Relaxed crystal structures

Li3La2Bi3 (R-3m), relaxed in r2SCAN+rVV10:
{"group": "R-3m", "cell": {"a": 4.703, "c": 34.153}, "sites": [["Bi", "3a", 0, 0, 0], ["Bi", "6c", 0, 0, 0.2206], ["La", "6c", 0, 0, 0.3893], ["Li", "3b", 0, 0, 0.5], ["Li", "6c", 0, 0, 0.1352]]}
